Relaxed crystal structures

Ti2Hg2C (P-3m1), relaxed in r2SCAN:
{"group": "P-3m1", "cell": {"a": 3.143, "c": 9.427}, "sites": [["Ti", "2d", "1/3", "2/3", 0.1174], ["C", "1a", 0, 0, 0], ["Hg", "2d", "1/3", "2/3", 0.6365]]}

Ti2CH2 (P-3m1), relaxed in r2SCAN:
{"group": "P-3m1", "cell": {"a": 3.086, "c": 5.036}, "sites": [["Ti", "2d", "1/3", "2/3", 0.2323], ["C", "1a", 0, 0, 0], ["H", "2d", "1/3", "2/3", 0.6121]]}

Nb2CH2 (P-3m1), relaxed in r2SCAN:
{"group": "P-3m1", "cell": {"a": 3.212, "c": 5.199}, "sites": [["Nb", "2d", "1/3", "2/3", 0.2278], ["C", "1a", 0, 0, 0], ["H", "2d", "1/3", "2/3", 0.6075]]}
